Relaxed crystal structures

K2O2 (Cmce), no spin, relaxed in r2SCAN:
{"group": "Cmce", "cell": {"a": 6.695, "b": 6.959, "c": 6.453}, "sites": [["K", "8e", 0.25, 0.1589, 0.25], ["O", "8f", 0, 0.0875, 0.9314]]}

K3Ta(O2)4 (I-42m), relaxed in PBEsol:
{"group": "I-42m", "cell": {"a": 6.788, "c": 7.79}, "sites": [["K", "2a", 0, 0, 0], ["K", "4d", 0, 0.5, 0.25], ["Ta", "2b", 0, 0, 0.5], ["O", "8i", 0.1408, 0.1408, 0.3101], ["O", "8i", 0.2132, 0.2132, 0.479]]}

Zr3TiO8 (Fmm2), no spin, relaxed in r2SCAN:
{"group": "Fmm2", "cell": {"a": 7.033, "b": 7.226, "c": 10.461}, "sites": [["Zr", "4a", 0, 0, 0], ["Zr", "8b", 0.25, 0.25, 0.2496], ["Ti", "4a", 0, 0, 0.5088], ["O", "8d", 0.2146, 0, 0.1573], ["O", "8c", 0, 0.2012, 0.8429], ["O", "8d", 0.2163, 0, 0.41], ["O", "8c", 0, 0.2283, 0.5927]]}

Cs3Rb(O2)4 (I-42m), relaxed in r2SCAN:
{"group": "I-42m", "cell": {"a": 8.118, "c": 8.854}, "sites": [["Cs", "2a", 0, 0, 0], ["Cs", "4d", 0, 0.5, 0.25], ["Rb", "2b", 0, 0, 0.5], ["O", "8i", 0.1715, 0.1715, 0.2641], ["O", "8i", 0.2415, 0.2415, 0.3841]]}
